Relaxed point defects in Ti2GeSi (P21/m)

Each is one defect in a periodic cell, named by the atoms that it adds and removes. Nearby atoms may have rearranged, and its site needn't be the most stable one. Unless it was free, the lattice is the bulk crystal's, which may come from another functional.

Cr in place of one Ti atom (CrGe16Si16Ti31, net moment 2.3 μB), relaxed in r2SCAN:
64
Lattice="5.0237 -7.3502 6.6156 -10.0475 0 -13.2312 0.0325 0 -13.2468" pbc="T T T"
Ge -9.181 -0.897 -23.466
Si -8.225 -0.92 -20.165
Si -6.801 -2.76 -19.575
Ti -4.365 -6.431 -18.772
Ti -4.364 -2.759 -18.756
Ti -6.815 -4.605 -17.781
Ti -6.835 -0.915 -17.796
Ge -4.157 -4.616 -16.85
Ge -9.227 -0.919 -16.883
Ge -4.185 -0.914 -16.894
Ge -5.807 -2.758 -16.223
Ti -3.169 -2.727 -15.313
Cr -3.164 -6.431 -15.249
Ti -5.645 -4.589 -14.347
Ti -5.636 -0.919 -14.346
Si -3.202 -4.592 -13.55
Si -8.242 -0.921 -13.526
Si -3.202 -0.914 -13.517
Si -1.771 -6.431 -12.964
Si -6.813 -2.755 -12.953
Si -1.777 -2.753 -12.959
Ti -4.382 -6.431 -12.14
Ti 0.659 -6.431 -12.148
Ti -4.378 -2.752 -12.13
Ti 0.66 -2.753 -12.14
Ti -6.846 -4.594 -11.168
Ti -1.811 -4.598 -11.18
Ti -6.84 -0.917 -11.173
Ti -1.791 -0.908 -11.165
Ge -4.204 -4.593 -10.267
Ge 0.838 -4.599 -10.278
Ge -4.198 -0.911 -10.261
Ge -0.796 -6.431 -9.602
Ge -5.835 -2.756 -9.592
Ge -0.784 -2.755 -9.607
Ti -3.189 -6.431 -8.699
Ti 1.849 -6.431 -8.691
Ti -3.181 -2.753 -8.696
Ti 1.855 -2.786 -8.697
Ti -5.656 -4.595 -7.721
Ti -0.612 -4.594 -7.731
Ti -5.653 -0.925 -7.722
Ti -0.621 -0.924 -7.731
Si -3.218 -4.592 -6.91
Si 1.822 -4.598 -6.902
Si -3.22 -0.921 -6.903
Si -1.794 -6.431 -6.342
Si 3.251 -6.431 -6.344
Si -1.789 -2.758 -6.337
Ti 0.647 -6.431 -5.515
Ti 0.645 -2.761 -5.514
Ti -1.816 -4.596 -4.557
Ti -1.822 -0.918 -4.552
Ge 0.826 -4.602 -3.646
Ge -0.845 -6.431 -2.963
Ge 4.24 -6.431 -2.976
Ge -0.812 -2.757 -2.977
Ti 1.837 -6.431 -2.074
Ti 1.843 -2.76 -2.08
Ti -0.629 -4.588 -1.107
Ti -0.632 -0.917 -1.106
Si 1.804 -4.592 -0.287
Si 3.233 -6.431 0.279
Ge 4.209 -6.431 3.64

Cr in place of one Ge atom (CrGe15Si16Ti32, net moment 2.5 μB), relaxed in r2SCAN:
64
Lattice="5.0237 -7.3502 6.6156 -10.0475 0 -13.2312 0.0325 0 -13.2468" pbc="T T T"
Ge -9.229 -0.924 -23.499
Si -8.221 -0.92 -20.146
Si -6.788 -2.755 -19.577
Ti -4.361 -2.75 -18.756
Ti -4.359 -6.429 -18.749
Ti -6.85 -4.575 -17.777
Ti -6.822 -0.898 -17.799
Ge -4.205 -4.584 -16.884
Ge -9.214 -0.905 -16.875
Ge -4.177 -0.912 -16.884
Ge -5.818 -2.738 -16.213
Ti -3.144 -6.429 -15.355
Ti -3.164 -2.749 -15.315
Ti -5.635 -4.59 -14.351
Ti -5.636 -0.906 -14.336
Si -3.197 -4.589 -13.53
Si -8.231 -0.906 -13.505
Si -3.197 -0.922 -13.522
Si -1.748 -6.429 -13.017
Si -1.764 -2.754 -12.961
Si -6.804 -2.755 -12.945
Ti -4.363 -6.429 -12.139
Ti 0.675 -6.429 -12.138
Ti -4.366 -2.759 -12.122
Ti 0.663 -2.758 -12.141
Ti -6.839 -4.603 -11.163
Ti -1.798 -4.61 -11.183
Ti -1.826 -0.933 -11.162
Ti -6.852 -0.957 -11.134
Ge -4.19 -4.603 -10.259
Ge 0.847 -4.597 -10.268
Ge -4.245 -0.892 -10.227
Ge -0.786 -6.429 -9.598
Ge -5.823 -2.787 -9.592
Ge -0.794 -2.77 -9.598
Ti -3.173 -6.429 -8.682
Ti 1.857 -6.429 -8.686
Ti -3.181 -2.765 -8.686
Ti 1.86 -2.76 -8.7
Ti -5.644 -0.943 -7.753
Ti -5.645 -4.604 -7.717
Ti -0.613 -4.603 -7.721
Ti -0.611 -0.918 -7.736
Si -3.207 -4.602 -6.89
Si 1.827 -4.586 -6.906
Si -3.207 -0.92 -6.904
Si -1.772 -6.429 -6.272
Si 3.256 -6.429 -6.327
Si -1.78 -2.754 -6.33
Ti 0.676 -6.429 -5.514
Ti 0.658 -2.749 -5.506
Ti -1.828 -4.551 -4.519
Ti -1.816 -0.905 -4.547
Ge 0.779 -4.616 -3.611
Cr -0.794 -6.429 -3.045
Ge 4.219 -6.429 -3.003
Ge -0.799 -2.722 -2.977
Ti 1.837 -6.429 -2.077
Ti 1.843 -2.743 -2.07
Ti -0.62 -4.565 -1.138
Ti -0.621 -0.905 -1.102
Si 1.817 -4.588 -0.288
Si 3.248 -6.429 0.275
Ge 4.22 -6.429 3.646

Cr in place of one Si atom (CrGe16Si15Ti32), relaxed in r2SCAN:
64
Lattice="5.0237 -7.3502 6.6156 -10.0475 0 -13.2312 0.0325 0 -13.2468" pbc="T T T"
Ge -9.183 -0.912 -23.518
Si -8.218 -0.911 -20.129
Si -6.786 -2.743 -19.561
Ti -4.328 -6.429 -18.774
Ti -4.352 -2.745 -18.751
Ti -6.823 -4.603 -17.791
Ti -6.835 -0.9 -17.759
Ge -4.16 -4.596 -16.902
Ge -9.235 -0.931 -16.871
Ge -4.208 -0.906 -16.86
Ge -5.819 -2.781 -16.231
Ti -3.166 -6.429 -15.301
Ti -3.161 -2.766 -15.311
Ti -5.632 -4.604 -14.342
Ti -5.638 -1.021 -14.326
Si -3.194 -4.597 -13.514
Si -8.209 -0.909 -13.518
Si -3.181 -0.925 -13.519
Si -1.765 -6.429 -12.935
Si -6.824 -2.795 -12.931
Si -1.762 -2.765 -12.946
Ti -4.375 -6.429 -12.121
Ti 0.665 -6.429 -12.126
Ti -4.372 -2.761 -12.122
Ti 0.672 -2.763 -12.135
Ti -6.828 -0.821 -11.261
Ti -1.799 -0.906 -11.176
Ti -6.866 -4.605 -11.143
Ti -1.811 -4.608 -11.144
Ge -4.211 -4.577 -10.255
Ge -4.197 -0.912 -10.262
Ge 0.816 -4.602 -10.244
Ge -5.843 -2.728 -9.614
Ge -0.795 -2.727 -9.616
Ge -0.838 -6.429 -9.46
Ti -3.246 -6.429 -8.68
Ti 1.851 -6.429 -8.687
Ti -3.187 -2.728 -8.685
Ti 1.863 -2.742 -8.695
Ti -5.646 -4.575 -7.723
Ti -0.615 -4.488 -7.71
Ti -5.653 -0.913 -7.711
Ti -0.608 -0.905 -7.726
Si -3.185 -4.599 -6.902
Si 1.843 -4.584 -6.903
Si -3.223 -0.899 -6.896
Cr -1.641 -6.429 -6.553
Si 3.276 -6.429 -6.36
Si -1.8 -2.713 -6.315
Ti 0.617 -6.429 -5.532
Ti 0.652 -2.747 -5.507
Ti -1.804 -4.688 -4.646
Ti -1.843 -0.903 -4.527
Ge 0.826 -4.597 -3.647
Ge -0.804 -6.429 -2.967
Ge 4.246 -6.429 -2.989
Ge -0.819 -2.781 -2.998
Ti 1.851 -6.429 -2.075
Ti 1.837 -2.78 -2.07
Ti -0.629 -4.596 -1.096
Ti -0.623 -0.933 -1.108
Si 1.8 -4.609 -0.281
Si 3.244 -6.429 0.295
Ge 4.21 -6.429 3.659
